Relaxed surfaces of PtPSeH (Pc)

Miller indices refer to the conventional cell with roughly a = 4.8 Å, b = 5.8 Å, c = 5.8 Å, beta = 115.4°. A slab's termination, or an adsorbate's site, needn't be the most stable one. Unless it was free, the lattice is the bulk crystal's, which may come from another functional.

A (100) slab (6 H, 6 P, 6 Pt and 6 Se atoms), relaxed in r2SCAN with the first 8 atoms held:
24
Lattice="5.7704 0 0 0 5.8306 0 0 0 25.4054" pbc="T T F"
H 1.062 0.466 11.456
H 4.709 3.382 11.456
P 0.719 0.766 12.809
P 5.051 3.682 12.809
Pt 1.375 2.903 13.255
Pt 4.395 5.819 13.255
Se 3.669 2.246 13.949
Se 2.101 5.161 13.949
H 4.696 1.995 7.075
H 1.074 4.91 7.075
P 5.049 2.31 8.41
P 0.722 5.225 8.41
Pt 1.374 1.532 8.853
Pt 4.397 4.447 8.853
Se 3.669 0.87 9.548
Se 2.102 3.785 9.548
H 1.073 1.798 15.87
H 4.697 4.714 15.87
P 0.72 2.107 17.212
P 5.05 5.022 17.212
Pt 4.392 1.33 17.633
Pt 1.378 4.245 17.633
Se 2.106 0.664 18.333
Se 3.665 3.579 18.333

A (010) slab (6 H, 6 P, 6 Pt and 6 Se atoms), relaxed in r2SCAN:
24
Lattice="4.7703 0 0 -2.4027 5.3125 0 0 0 29.9625" pbc="T T F"
Se -1.782 5.238 7.012
Pt 3.949 1.743 7.921
H 1.267 3.189 8.263
P 2.634 3.568 8.479
P 3.868 0.908 9.941
H 2.478 0.654 10.173
Pt -2.011 4.479 10.584
Se -0.465 2.704 11.296
Se 0.794 0.066 12.887
Pt -0.784 1.826 13.603
H 1.349 3.327 13.919
P 2.708 3.601 14.26
P 3.909 0.944 15.703
H 2.551 0.67 16.044
Pt -1.986 4.483 16.359
Se -0.407 2.722 17.076
Se 0.736 0.048 18.667
Pt -0.809 1.823 19.379
H 1.277 3.311 19.79
P 2.666 3.564 20.022
P 3.835 0.912 21.483
H 2.469 0.533 21.7
Pt 2.748 4.4 22.041
Se -0.58 2.582 22.951

A (110) slab (8 H, 8 P, 8 Pt and 8 Se atoms), relaxed in r2SCAN with the first 14 atoms held:
32
Lattice="5.8306 0 0 1.9658 7.2242 0 0 0 28.529" pbc="T T F"
Pt 1.978 3.516 11.83
Se 5.55 2.519 11.948
P 4.115 4.308 11.869
H 7.33 6.545 11.859
P 7.03 5.457 12.734
Pt 4.893 5.713 13.485
H 2.449 2.234 14.053
Se 2.635 5.875 14.476
Pt 5.843 0.901 15.302
P 2.149 1.693 15.34
H 5.364 3.93 15.331
Se 5.55 7.128 15.419
P 5.064 2.842 16.206
Pt 2.927 3.098 16.956
H 4.315 0.279 7.146
H 1.567 1.828 8.347
Se 1.616 5.103 8.336
P 6.065 6.89 8.406
Pt 3.869 6.17 8.455
P 1.192 0.847 9.298
Pt 4.894 1.084 10.021
H 4.408 4.834 10.569
Se 2.651 1.265 11.008
H 2.472 6.862 17.538
Se 6.5 3.232 17.948
H 3.265 1.204 18.553
Pt 5.83 5.489 18.763
P 2.121 6.268 18.789
Se 3.585 4.502 18.906
P 3.078 0.244 19.602
Pt 0.877 0.469 20.275
Se 4.458 0.964 21.219

A (101) slab (8 H, 8 P, 8 Pt and 8 Se atoms), relaxed in r2SCAN with the first 14 atoms held:
32
Lattice="5.7704 0 0 0 8.9261 0 0 0 26.887" pbc="T T F"
Se 2.101 6.958 11.26
H 1.062 1.643 11.369
Pt 1.375 4.648 11.753
P 0.719 2.564 12.404
Se 3.669 4.412 12.679
H 4.709 8.023 12.788
Pt 4.395 2.102 13.173
P 5.051 0.018 13.824
Se 2.101 1.865 14.099
H 1.062 5.477 14.208
Pt 1.375 8.481 14.592
P 0.719 6.398 15.243
Se 3.669 8.245 15.518
H 4.709 2.931 15.627
H 4.818 8.876 7.174
P 5.201 1.07 7.966
H 1.062 6.608 8.559
Pt 1.454 0.565 8.84
P 0.718 7.566 9.545
Se 3.778 0.628 9.748
H 4.689 4.167 9.972
Pt 4.401 7.196 10.344
P 5.04 5.097 10.984
Pt 4.369 5.95 16.006
H 0.829 0.721 16.171
P 4.98 3.873 16.668
Se 2.091 5.707 16.949
Pt 1.296 3.392 17.323
P 0.48 1.255 17.461
Pt 4 0.755 17.619
Se 3.573 2.991 18.319
Se 1.797 8.912 18.698
